Relaxed surfaces of ScTaGe (P-62m)

Miller indices refer to the conventional cell with roughly a = 7.0 Å, c = 3.8 Å. A slab's termination, or an adsorbate's site, needn't be the most stable one. Unless it was free, the lattice is the bulk crystal's, which may come from another functional.

A (10-10) slab (9 Ge, 9 Sc and 9 Ta atoms), relaxed in r2SCAN:
27
Lattice="3.9177 0 0 0 7.0545 0 0 0 32.0306" pbc="T T F"
Sc 1.959 1.907 7.621
Ge 0 6.977 7.987
Ta 0 4.422 8.511
Ta 0 1.817 9.877
Ge 1.959 3.518 9.901
Sc 1.959 6.398 9.956
Ta 0 4.423 11.348
Ge 0 0.036 11.977
Sc 1.959 2.147 12.368
Sc 1.959 5.658 13.559
Ge 0 3.546 13.975
Ta 0 0.88 14.546
Ge 1.959 0.022 16.015
Sc 1.959 2.862 16.015
Ta 0 5.372 16.015
Ta 0 0.88 17.484
Ge 0 3.546 18.055
Sc 1.959 5.658 18.471
Sc 1.959 2.147 19.663
Ge 0 0.036 20.053
Ta 0 4.423 20.682
Ge 1.959 3.518 22.129
Sc 1.959 6.398 22.074
Ta 0 1.817 22.153
Ta 0 4.422 23.519
Ge 0 6.977 24.044
Sc 1.959 1.907 24.41

A (11-20) slab (9 Ge, 9 Sc and 9 Ta atoms), relaxed in r2SCAN with the first 9 atoms held:
27
Lattice="3.9177 0 0 0 12.2187 0 0 0 24.5111" pbc="T T F"
Ta 0 1.476 10.977
Ta 0 10.743 10.977
Ge 1.959 0 11.829
Ge 0 4.073 11.829
Ge 0 8.146 11.829
Sc 1.959 6.109 12.521
Sc 1.959 2.456 13.247
Sc 1.959 9.763 13.247
Ta 0 0 13.534
Ta 0 4.444 7.608
Ta 0 7.775 7.608
Ge 1.959 6.109 7.747
Ge 0 2.073 8.413
Ge 0 10.146 8.413
Sc 1.959 0 8.985
Sc 1.959 3.717 9.761
Ta 0 6.109 9.756
Sc 1.959 8.502 9.761
Ta 0 4.585 14.551
Ta 0 7.634 14.551
Ge 1.959 6.109 15.244
Ge 0 1.991 15.407
Ge 0 10.228 15.407
Sc 1.959 0 15.866
Sc 1.959 3.687 16.636
Sc 1.959 8.532 16.636
Ta 0 6.109 16.914

A (11-21) slab (12 Ge, 12 Sc and 12 Ta atoms), relaxed in r2SCAN with the first 18 atoms held:
36
Lattice="8.0693 0 0 -1.1816 7.9823 0 0 0 24.1187" pbc="T T F"
Ta 1.157 1.341 10.071
Ge 2.853 3.306 10.115
Sc 5.995 6.947 10.629
Ta 5.294 3.876 10.793
Ta 3.059 5.805 10.793
Sc 4.093 0.984 11.169
Sc 0.374 4.193 11.169
Ge 6.888 1.748 11.426
Ge 0.72 7.069 11.426
Ta 3.059 3.545 12.693
Ge 4.755 5.511 12.737
Sc 1.009 1.169 13.25
Ta 6.143 0.027 13.414
Ta -0.873 6.08 13.414
Sc 5.995 3.188 13.79
Sc 2.276 6.397 13.79
Ge 3.804 1.291 14.047
Ge 0.72 3.952 14.047
Ge 0.856 0.992 7.234
Ta 6.134 7.109 7.823
Sc 4.031 4.671 8.085
Ta 3.247 1.639 8.235
Ta 1.146 3.452 8.235
Sc 6.555 1.953 8.64
Sc 0.972 6.77 8.64
Ge 6.907 4.782 8.663
Ge 3.719 7.533 8.663
Ta 4.879 5.654 15.342
Ge 6.57 7.614 15.581
Ta 2.169 0.29 15.904
Ta -0.031 2.188 15.904
Sc 2.858 3.313 15.866
Sc 5.25 0.667 16.29
Sc -0.109 5.291 16.29
Ge 5.838 3.485 16.618
Ge 2.593 6.285 16.618

A (20-21) slab (30 Ge, 30 Sc and 30 Ta atoms), relaxed in r2SCAN with the first 28 atoms held:
90
Lattice="10.5432 0 0 -4.7202 13.296 0 0 0 26.9448" pbc="T T F"
Sc 9.176 1.753 11.536
Ge 0.551 3.939 11.465
Sc 6.816 8.401 11.536
Ge -1.809 10.587 11.465
Ta 6.393 0.461 12.268
Ta 4.033 7.109 12.268
Sc 1.058 6.357 13
Sc -1.302 13.005 13
Ge 0.551 0.196 13.071
Ge -1.809 6.844 13.071
Ta 4.683 2.567 13.432
Ta 2.323 9.215 13.432
Ge 7.279 2.584 13.472
Ta -1.238 4.208 13.513
Sc 6.33 5.256 13.472
Ge 4.919 9.232 13.472
Ta -3.599 10.856 13.513
Sc 3.97 11.904 13.472
Sc 1.545 2.787 13.945
Ge 3.463 4.972 13.874
Sc -0.815 9.435 13.945
Ge 1.103 11.62 13.874
Ta 9.305 1.495 14.677
Ta 6.945 8.143 14.677
Sc 6.33 0.743 15.409
Sc 3.97 7.391 15.409
Ge 3.463 1.229 15.48
Ge 1.103 7.877 15.48
Ge 1.666 1.131 7.74
Ta -3.888 12.006 7.989
Ge 3.123 4.895 8.284
Ge -0.706 6.527 8.292
Ge 0.571 11.356 8.301
Sc 6.014 4.411 8.367
Sc 3.43 11.042 8.377
Sc 0.45 3.505 8.597
Sc -1.918 10.031 8.728
Ta 3.589 2.417 8.787
Ta 0.953 8.729 8.753
Ta 9.817 0.578 8.905
Ta 7.506 7.336 8.944
Ge 5.827 9.561 8.948
Ge 8.182 2.737 9.005
Sc 6.261 0.658 9.169
Sc 3.979 7.452 9.223
Ta -1.469 12.815 9.423
Ta 1.333 6.047 9.788
Ta 1.556 1.419 10.575
Sc -1.839 5.197 10.569
Ge 5.888 5.853 10.653
Ta -0.829 8.074 10.665
Ge 3.446 12.473 10.678
Sc 6.285 11.861 10.761
Ge 4.221 1.428 11.075
Ta 6.305 3.07 11.05
Ge 1.845 8.205 11.116
Ta 3.962 9.776 11.122
Sc 0.977 10.857 11.077
Sc 3.417 4.216 11.159
Ta 7.646 3.585 15.85
Ge -0.248 3.727 15.826
Sc -3.642 12.937 15.792
Sc -1.243 6.334 15.865
Ge -2.503 10.27 15.869
Ta 5.403 10.253 15.861
Sc 2.213 10.413 16.179
Ta 1.916 5.313 16.26
Ge 6.333 6.008 16.314
Ge 3.988 12.668 16.256
Sc 4.508 3.721 16.368
Ta -0.429 11.932 16.393
Ta 1.538 2.396 17.141
Ta -0.567 9.381 17.535
Sc 9.177 1.79 17.729
Sc 6.884 8.401 17.766
Ge 6.453 2.189 17.947
Ta 4.114 6.14 17.993
Ge 4.007 8.872 18.004
Ta 1.845 12.737 18.039
Ta 0.112 4.704 18.186
Sc 1.533 7.487 18.215
Ta -2.644 11.419 18.169
Sc 3.818 0.977 18.346
Sc 7.367 4.875 18.552
Ge -1.252 6.977 18.646
Sc 4.786 11.524 18.582
Ge 0.919 0.368 18.659
Ge 2.777 4.07 18.656
Ta 1.802 10.283 18.939
Ge -0.35 11.663 19.221

A (10-11) slab (24 Ge, 24 Sc and 24 Ta atoms), relaxed in r2SCAN with the first 26 atoms held:
72
Lattice="8.0693 0 0 1.9021 12.6896 0 0 0 28.0915" pbc="T T F"
Ge 6.888 3.347 11.847
Ge 3.804 9.692 11.847
Ge 2.853 1.387 12.397
Sc 1.613 3.937 12.397
Ge 7.839 7.731 12.397
Sc 6.599 10.282 12.397
Ge 3.804 5.771 12.946
Ge 8.79 12.115 12.946
Ta 4.549 3.158 13.249
Ta 1.465 9.503 13.249
Sc 6.599 5.552 13.723
Sc 3.516 11.897 13.723
Ta 4.549 0.316 14.046
Ta 1.465 6.661 14.046
Sc 7.234 1.939 14.369
Sc 4.151 8.284 14.369
Ta 2.314 2.072 14.843
Ta 7.3 8.417 14.843
Ge 0.72 4.272 15.145
Ge 5.706 10.617 15.145
Ge 4.755 2.311 15.695
Sc 3.516 4.862 15.695
Ge 1.671 8.656 15.695
Sc 8.501 11.206 15.695
Ge 0.72 0.35 16.244
Ge 5.706 6.695 16.244
Sc 3.736 0.142 7.982
Sc 8.782 6.559 8
Ta 2.819 11.422 8.2
Ge 1.324 1.261 8.38
Ge 2.068 8.832 8.529
Ge 5.169 2.345 8.607
Ge 6.196 6.535 8.683
Ta 6.972 0.362 8.844
Ta 3.666 6.768 8.791
Sc 7.787 3.288 9.163
Sc 4.747 9.537 9.209
Ge 2.042 4.897 9.647
Ge 6.99 11.176 9.633
Ta 7.652 8.543 9.91
Ta 2.92 2.434 9.956
Sc 4.865 4.597 10.483
Ta 4.352 12.124 10.498
Sc 9.627 10.827 10.619
Ta 7.728 5.783 10.761
Sc 5.361 0.986 11.13
Sc 2.272 7.403 11.148
Ta 0.369 1.08 11.163
Ta 5.364 7.434 11.191
Ta 6.524 4.065 16.792
Sc 8.454 6.468 16.928
Sc 3.49 0.096 16.965
Ta 3.464 10.354 17.107
Ta 6.385 1.24 17.33
Ta 3.332 7.559 17.42
Sc 6.17 9.193 17.463
Sc 1.041 2.755 17.647
Ta 4.209 2.91 18.17
Ta 9.211 9.257 18.264
Ge 7.547 11.471 18.447
Ge 2.582 5.05 18.515
Sc 5.308 5.727 18.895
Sc 2.182 12.436 18.945
Ta 8.188 5.106 19.323
Ge 6.676 3.046 19.351
Ta 4.951 11.21 19.397
Ge 2.61 1.183 19.498
Ge 7.385 7.573 19.567
Ta 4.592 8.616 19.567
Sc 5.169 0.866 20.062
Sc 2.117 7.316 20.209
Ge 2.655 10.166 20.208

A (0001) slab (9 Ge, 9 Sc and 9 Ta atoms), relaxed in r2SCAN with the first 9 atoms held:
27
Lattice="7.0545 0 0 -3.5272 6.1094 0 0 0 24.6942" pbc="T T F"
Ta 1.704 0 11.368
Ta -0.852 1.476 11.368
Ge 3.527 2.036 11.368
Ge 0 4.073 11.368
Ta 2.675 4.633 11.368
Ge 0 0 13.327
Sc 4.219 0 13.327
Sc 1.418 2.456 13.327
Sc -2.109 3.653 13.327
Ta 1.676 0 7.449
Ta -0.838 1.451 7.449
Ge 3.527 2.036 7.424
Ge 0 4.073 7.424
Ta 2.689 4.658 7.449
Ge 0 0 9.412
Sc 4.205 0 9.402
Sc 1.425 2.468 9.402
Sc -2.103 3.642 9.402
Ta 1.707 0 15.27
Ta -0.853 1.478 15.27
Ge 3.527 2.036 15.309
Ge 0 4.073 15.309
Ta 2.674 4.631 15.27
Sc 4.296 0 16.994
Sc 1.379 2.389 16.994
Sc -2.148 3.72 16.994
Ge 0 0 17.388

A (21-30) slab (15 Ge, 15 Sc and 15 Ta atoms), relaxed in r2SCAN with the first 18 atoms held:
45
Lattice="3.9177 0 0 0 18.6644 0 0 0 27.1088" pbc="T T F"
Ge 0 15.998 11.645
Sc 1.959 4.013 11.803
Ta 0 9.287 12.068
Ge 0 11.999 12.414
Ta 0 1.655 12.549
Ta 0 6.389 12.626
Sc 1.959 14.129 12.708
Sc 1.959 17.854 12.731
Ge 1.959 7.999 13.184
Ge 0 4 13.954
Sc 1.959 10.679 14.112
Ta 0 15.953 14.377
Ge 0 0 14.723
Ta 0 8.321 14.858
Ta 0 13.054 14.935
Sc 1.959 2.13 15.017
Sc 1.959 5.855 15.041
Ge 1.959 14.665 15.493
Ta 0 14.784 7.563
Ge 0 17.274 7.906
Ge 1.959 13.191 8.011
Sc 1.959 0.613 8.223
Ta 0 11.545 8.197
Ge 0 9.368 9.441
Sc 1.959 15.933 9.541
Ta 0 2.651 9.851
Ta 0 13.589 9.993
Ge 0 5.259 10.207
Ta 0 18.394 10.314
Sc 1.959 7.42 10.377
Sc 1.959 11.241 10.446
Ge 1.959 1.331 10.875
Ge 0 10.636 16.31
Sc 1.959 17.372 16.379
Ta 0 3.996 16.721
Ge 0 6.719 17.071
Sc 1.959 8.776 17.138
Ta 0 15.042 17.119
Sc 1.959 12.501 17.194
Ta 0 1.013 17.29
Ge 1.959 2.646 17.713
Ge 0 17.296 18.442
Sc 1.959 5.285 18.591
Ta 0 2.918 19.349
Sc 1.959 0.43 19.46

A (30-31) slab (18 Ge, 18 Sc and 18 Ta atoms), relaxed in r2SCAN with the first 21 atoms held:
54
Lattice="7.0545 0 0 3.5272 13.2461 0 0 0 25.7415" pbc="T T F"
Ta 5.232 0.658 11.064
Ge 7.054 5.074 11.064
Ge 3.527 9.489 11.064
Ta 2.675 4.815 11.561
Sc 4.945 7.005 11.595
Sc 0.691 2.396 11.967
Ge 3.527 2.396 11.967
Sc 8.472 11.034 12.339
Ta 6.202 13.224 12.374
Ta 5.232 4.134 12.871
Ge 7.054 8.55 12.871
Ge 3.527 12.965 12.871
Ta 2.675 8.291 13.368
Sc 4.945 10.481 13.402
Ge 3.527 5.873 13.774
Sc 7.746 5.873 13.774
Sc 4.945 1.264 14.146
Ta 2.675 3.454 14.18
Ge 7.054 3.195 14.678
Ta 5.232 7.611 14.678
Ge 7.054 12.026 14.678
Ge 3.595 11.109 7.58
Ta 6.172 10.851 8.04
Ge 7.227 8.392 8.135
Sc 8.74 13.17 8.151
Sc 4.169 8.566 8.511
Sc 1.272 4.117 8.833
Ta 6.035 6.279 8.989
Ge 3.527 5.816 9.182
Ta 8.731 10.324 9.186
Ge 7.129 1.598 9.288
Ta 2.642 1.301 9.839
Sc 4.985 3.439 9.826
Ge 7.048 12.123 10.127
Sc 4.216 12.123 10.197
Ta 6.235 9.658 10.443
Sc 8.483 7.533 10.531
Sc 1.539 0.761 15.039
Ta 9.707 11.979 15.405
Sc 7.677 9.427 15.482
Ge 3.652 9.529 15.563
Sc 4.958 4.734 15.911
Ta 2.661 7.128 15.948
Ge 7.106 6.65 16.434
Ge 3.559 2.316 16.628
Ta 6.412 1.427 16.752
Ta 5.003 11.547 16.786
Sc 1.322 4.067 16.875
Sc 7.575 12.813 17.358
Sc 5.077 8.268 17.594
Ta 9.41 10.152 17.712
Ta 1.576 0.954 17.93
Ge 6.882 10.26 18.148
Ge 10.128 12.529 18.333

A (21-31) slab (18 Ge, 18 Sc and 18 Ta atoms), relaxed in r2SCAN with the first 18 atoms held:
54
Lattice="8.0693 0 0 0.7205 10.5185 0 0 0 26.0559" pbc="T T F"
Sc 2.911 5.682 11.429
Sc 7.897 7.771 11.448
Ge 2.623 8.575 11.507
Ge 7.839 2.028 11.838
Ta 8.045 4.616 11.872
Ge 5.706 5.999 12.17
Ta 6.143 0.113 12.286
Ta 2.211 2.748 12.352
Sc 5.36 3.148 12.638
Sc 1.009 0.041 13.438
Sc 4.813 8.47 13.418
Ge 3.804 0.845 13.496
Ge 1.671 4.816 13.828
Ta 1.878 7.404 13.861
Ge 7.608 8.787 14.159
Ta 8.045 2.901 14.275
Ta 4.113 5.536 14.342
Sc 7.262 5.937 14.627
Ge 6.598 2.773 7.513
Sc 7.207 0.095 7.581
Ge 4.641 6.787 7.576
Sc 3.936 2.242 7.654
Ta 4.905 9.441 8.008
Ge 1.927 0.3 8.168
Ta 7.032 7.686 8.421
Ta 3.001 5.098 8.626
Sc 2.255 8.085 8.764
Sc 0.903 2.804 9.321
Sc 5.945 4.925 9.417
Ge 0.605 5.766 9.374
Ta 6.098 1.833 9.859
Ge 6.625 9.752 9.912
Ge 3.772 3.181 10.235
Ta 4.947 7.773 10.167
Ta 1.025 10.445 10.378
Sc 3.44 0.333 10.684
Sc 6.032 0.713 15.259
Sc 2.911 2.789 15.402
Ge 5.707 3.616 15.484
Ge 3.743 7.644 15.766
Ge 0.678 1.086 16.143
Ta 3.836 10.285 16.163
Ta 1.935 5.773 16.358
Sc 1.052 8.778 16.511
Ta 6.058 8.684 16.877
Sc 4.913 5.571 17.316
Sc 7.826 3.496 17.368
Ge 7.628 6.499 17.397
Ta 4.816 1.994 17.546
Ge 2.765 3.843 18.039
Ta 6.877 0.456 18.056
Ta 3.55 8.4 18.162
Sc 2.034 1.154 18.554
Ge 5.108 10.268 18.886

A (11-22) slab (18 Ge, 18 Sc and 18 Ta atoms), relaxed in r2SCAN with the first 21 atoms held:
54
Lattice="8.0693 0 0 0 12.2187 0 0 0 25.0358" pbc="T T F"
Sc 4.697 3.653 10.736
Sc 4.697 8.565 10.736
Ta 0.412 0 10.875
Ta 7.633 4.633 11.346
Ta 7.633 7.585 11.346
Ge 2.853 0 11.76
Ge 6.888 2.036 11.76
Ge 6.888 10.182 11.76
Sc 2.249 6.109 12.096
Sc 1.613 2.456 12.448
Sc 1.613 9.763 12.448
Ta 5.398 6.109 12.587
Ta 4.549 1.476 13.059
Ta 4.549 10.743 13.059
Ge 3.804 4.073 13.472
Ge 7.839 6.109 13.472
Ge 3.804 8.146 13.472
Sc 7.234 0 13.808
Sc 6.599 3.653 14.161
Sc 6.599 8.565 14.161
Ta 2.314 0 14.3
Ta 6.329 0 7.816
Ta 5.514 4.715 8.034
Ta 5.514 7.504 8.034
Ge 0.81 0 8.118
Ge 4.982 2.094 8.362
Ge 4.982 10.125 8.362
Sc 0.19 6.109 8.712
Sc 7.717 2.441 9.12
Sc 7.717 9.778 9.12
Ta 3.524 6.109 9.179
Ta 2.621 1.4 9.514
Ta 2.621 10.819 9.514
Ge 1.864 4.033 9.921
Ge 1.864 8.186 9.921
Ge 5.911 6.109 10.119
Sc 5.348 0 10.455
Ta 1.479 4.658 14.722
Ta 1.479 7.56 14.722
Ge 0.751 2.033 15.166
Ge 0.751 10.186 15.166
Ge 4.626 0 15.38
Sc 4.082 6.109 15.547
Sc 3.527 2.55 15.743
Sc 3.527 9.669 15.743
Ta 7.127 6.109 16.001
Ta 6.478 1.474 16.394
Ta 6.478 10.745 16.394
Ge 5.734 3.98 16.859
Ge 5.734 8.239 16.859
Ge 1.545 6.109 16.962
Sc 0.781 0 17.055
Sc 0.297 3.669 17.312
Sc 0.297 8.55 17.312

A (10-12) slab (18 Ge, 18 Sc and 18 Ta atoms), relaxed in r2SCAN:
54
Lattice="7.0545 0 0 0 12.8314 0 0 0 25.7262" pbc="T T F"
Ge 3.577 3.015 7.658
Sc 4.856 9.973 7.718
Ta 6.123 2.452 7.889
Ge 3.455 7.596 8.1
Ta 1.726 1.225 8.218
Sc 0.721 7.682 8.42
Ta 6.229 12.749 8.732
Ge 3.571 12.127 8.771
Sc 4.863 5.221 9.03
Ge 0.001 10.181 9.307
Sc 1.476 4.116 9.35
Ta 2.645 9.681 9.594
Ge 0.09 1.832 10.15
Ta 5.179 8.184 10.052
Sc 4.229 1.808 10.161
Ta 2.699 6.816 10.544
Ge 7.045 6.238 10.609
Sc 1.454 12.309 10.843
Sc 4.95 11.169 11.149
Ge 3.521 4.348 11.351
Ta 6.194 3.812 11.528
Sc 0.689 8.822 11.87
Ge 3.507 8.851 11.908
Ta 1.752 2.404 12.024
Ta 6.203 0.964 12.401
Ge 3.541 0.459 12.596
Sc 4.938 6.477 12.666
Sc 1.411 5.322 13.06
Ge 0.014 11.339 13.13
Ta 2.676 10.835 13.325
Ta 5.28 9.395 13.703
Ge 7.034 2.948 13.818
Sc 4.217 2.976 13.856
Ta 2.667 7.986 14.198
Ge 7.049 7.451 14.375
Sc 1.423 0.629 14.578
Sc 4.982 12.32 14.883
Ge 3.518 5.56 15.117
Ta 6.226 4.982 15.182
Sc 0.702 9.991 15.566
Ge 3.617 9.966 15.577
Ta 1.652 3.614 15.674
Ta 6.173 2.117 16.133
Ge 3.528 1.617 16.419
Sc 5.003 7.682 16.376
Sc 1.336 6.577 16.696
Ta 2.701 11.881 16.994
Ge 0.044 12.503 16.955
Sc 4.248 4.116 17.306
Ta 5.253 10.574 17.508
Ge 6.983 4.203 17.626
Ta 2.596 9.346 17.837
Sc 1.329 1.825 18.008
Ge 0.05 8.783 18.068
